Relaxed structures from a DFT study of VCl5 (P-1)

They can include metastable forms and reference structures, such as a clean host or a free molecule. Learned potentials proposed many of the starting structures, and made any amorphous part.

A crystal (VCl5), relaxed in rev-vdW-DF2:
{"group": "P-1", "cell": {"a": 5.996, "b": 6.504, "c": 8.826, "alpha": 108.91, "beta": 91.0, "gamma": 116.02}, "sites": [["Cl", "2i", 0.0574, 0.9257, 0.1708], ["Cl", "2i", 0.1961, 0.4885, 0.2523], ["Cl", "2i", 0.2609, 0.317, 0.544], ["Cl", "2i", 0.3801, 0.8766, 0.6492], ["Cl", "2i", 0.4258, 0.6828, 0.9293], ["V", "2i", 0.393, 0.2768, 0.2766]]}
